Relaxed surfaces of CoNiPt6Mn8 (Cmmm)

Miller indices refer to the conventional cell with roughly a = 7.9 Å, b = 7.3 Å, c = 7.8 Å. A slab's termination, or an adsorbate's site, needn't be the most stable one. Unless it was free, the lattice is the bulk crystal's, which may come from another functional.

A (111) slab (3 Co, 24 Mn, 3 Ni and 18 Pt atoms, net moment 5 μB), relaxed in r2SCAN with the first 16 atoms held:
48
Lattice="5.367 0 0 0.3966 9.4653 0 0 0 25.4198" pbc="T T F"
Mn 0.838 1.126 11.643
Pt 3.524 1.097 11.64
Mn 2.287 3.412 11.599
Co 4.97 3.412 11.599
Pt 1.049 5.727 11.558
Mn 3.736 5.698 11.554
Pt 2.485 8.145 11.599
Mn 5.169 8.145 11.599
Mn 0.838 4.194 13.747
Ni 2.089 1.899 13.806
Mn 4.772 1.899 13.806
Pt 3.524 4.208 13.773
Mn 2.287 6.631 13.806
Pt 4.97 6.631 13.806
Pt 1.049 9.055 13.839
Mn 3.736 9.068 13.865
Mn 5.208 1.696 7.097
Mn 2.665 6.384 7.135
Mn 4.111 8.786 7.087
Pt 2.545 1.684 7.211
Mn 1.301 4.072 7.187
Co 5.36 6.402 7.211
Pt 1.435 8.704 7.19
Pt 3.993 4.107 7.253
Mn 1.247 7.234 9.342
Pt 3.917 7.233 9.333
Mn 2.264 0.193 9.359
Pt 4.935 0.213 9.391
Pt 1.026 2.614 9.429
Mn 3.719 2.625 9.418
Ni 2.456 4.935 9.395
Mn 5.169 4.917 9.387
Mn 1.884 0.396 16.033
Co 4.58 0.399 16.041
Pt 0.667 2.697 15.974
Mn 3.335 2.707 16.009
Pt 2.1 5.109 16.019
Mn 4.774 5.121 16.05
Mn 0.841 7.546 16.065
Pt 3.54 7.54 16.058
Ni 2.033 8.411 18.092
Pt 3.076 1.22 18.173
Pt 4.497 3.645 18.197
Pt 0.598 6.078 18.208
Mn 0.41 1.239 18.269
Mn 1.837 3.637 18.306
Mn 3.278 6.043 18.33
Mn 4.75 8.394 18.295

A (001) slab (2 Co, 16 Mn, 2 Ni and 12 Pt atoms, net moment 2.1 μB), relaxed in r2SCAN with the first 16 atoms held:
32
Lattice="5.367 0 0 -0.3966 5.3523 0 0 0 27.8759" pbc="T T F"
Co 0 0 11.043
Mn 2.684 0 11.043
Mn -0.198 2.676 11.043
Ni 2.485 2.676 11.043
Mn 1.234 1.329 12.903
Pt 3.921 1.343 12.929
Pt 1.049 4.01 12.929
Mn 3.736 4.023 12.903
Pt 0 0 14.947
Mn 2.684 0 14.947
Mn -0.198 2.676 14.947
Pt 2.485 2.676 14.947
Mn 1.234 1.329 16.99
Pt 3.921 1.343 16.964
Pt 1.049 4.01 16.964
Mn 3.736 4.023 16.99
Mn 2.684 0 7.024
Mn -0.198 2.676 7.024
Pt 0 0 7.237
Pt 2.485 2.676 7.201
Mn 1.24 1.336 9.153
Pt 3.918 1.346 9.154
Pt 1.052 4.007 9.154
Mn 3.73 4.017 9.153
Co 0 0 18.879
Mn 2.684 0 18.867
Mn -0.198 2.676 18.867
Ni 2.485 2.676 18.868
Pt 3.883 1.378 20.658
Pt 1.087 3.974 20.658
Mn 1.18 1.271 20.829
Mn 3.79 4.082 20.829

A (100) slab (3 Co, 24 Mn, 3 Ni and 18 Pt atoms, net moment 3.5 μB), relaxed in r2SCAN with the first 16 atoms held:
48
Lattice="7.3043 0 0 0 7.8066 0 0 0 24.1188" pbc="T T F"
Mn 1.826 0 11.08
Mn 5.478 0 11.08
Pt 0 1.886 11.086
Pt 3.652 1.886 11.073
Mn 1.826 3.903 11.08
Mn 5.478 3.903 11.08
Pt 0 5.921 11.086
Pt 3.652 5.921 11.073
Ni 0 0 13.046
Co 3.652 0 13.046
Mn 1.838 1.86 13.046
Mn 5.466 1.86 13.046
Pt 0 3.903 13.046
Pt 3.652 3.903 13.046
Mn 1.838 5.947 13.046
Mn 5.466 5.947 13.046
Mn 1.868 0 6.991
Mn 5.437 0 6.991
Mn 1.823 3.903 7.051
Mn 5.482 3.903 7.051
Pt 0 1.844 7.239
Pt 3.652 1.888 7.247
Pt 3.652 5.918 7.247
Pt 0 5.963 7.239
Co 0 0 9.114
Ni 3.652 0 9.126
Mn 1.823 1.86 9.103
Mn 5.481 1.86 9.103
Pt 0 3.903 9.083
Pt 3.652 3.903 9.094
Mn 1.823 5.947 9.103
Mn 5.481 5.947 9.103
Mn 1.847 0 14.988
Mn 5.458 0 14.988
Pt 0 1.875 15.037
Pt 3.652 1.905 15.018
Mn 1.819 3.903 15.036
Mn 5.485 3.903 15.036
Pt 0 5.931 15.037
Pt 3.652 5.902 15.018
Co 0 0 16.823
Ni 3.652 0 16.757
Pt 0 3.903 16.935
Pt 3.652 3.903 16.95
Mn 1.857 1.919 17.062
Mn 5.447 1.919 17.062
Mn 1.857 5.888 17.062
Mn 5.447 5.888 17.062

A (110) slab (3 Co, 24 Mn, 3 Ni and 18 Pt atoms, net moment 3.8 μB), relaxed in r2SCAN with the first 16 atoms held:
48
Lattice="5.367 0 0 0 7.8066 0 0 0 29.0036" pbc="T T F"
Pt 0.653 1.886 12.492
Mn 3.339 1.86 12.506
Pt 0.653 5.921 12.492
Mn 3.339 5.947 12.506
Mn 1.89 0 13.835
Co 4.574 0 13.835
Mn 1.89 3.903 13.835
Pt 4.574 3.903 13.835
Mn 0.441 1.86 15.164
Pt 3.128 1.886 15.178
Mn 0.441 5.947 15.164
Pt 3.128 5.921 15.178
Ni 1.692 0 16.511
Mn 4.375 0 16.511
Pt 1.692 3.903 16.511
Mn 4.375 3.903 16.511
Mn 3.729 1.879 7.101
Mn 3.729 5.927 7.101
Pt 1.016 1.858 7.272
Pt 1.016 5.949 7.272
Mn 2.258 3.903 8.4
Pt 4.907 3.903 8.366
Mn 2.308 0 8.455
Co 4.982 0 8.459
Mn 0.845 1.893 9.838
Pt 3.525 1.887 9.81
Mn 0.845 5.914 9.838
Pt 3.525 5.92 9.81
Mn 4.78 3.903 11.128
Ni 2.085 0 11.152
Mn 4.762 0 11.174
Pt 2.098 3.903 11.152
Pt 0.255 1.889 17.847
Pt 0.255 5.917 17.847
Mn 2.937 1.877 17.874
Mn 2.937 5.929 17.874
Mn 1.511 0 19.153
Co 4.191 0 19.218
Mn 1.501 3.903 19.19
Pt 4.176 3.903 19.186
Mn 0.037 1.909 20.567
Pt 2.75 1.882 20.6
Mn 0.037 5.897 20.567
Pt 2.75 5.924 20.6
Ni 1.26 0 21.58
Pt 1.207 3.903 21.751
Mn 3.993 0 21.864
Mn 3.915 3.903 21.902
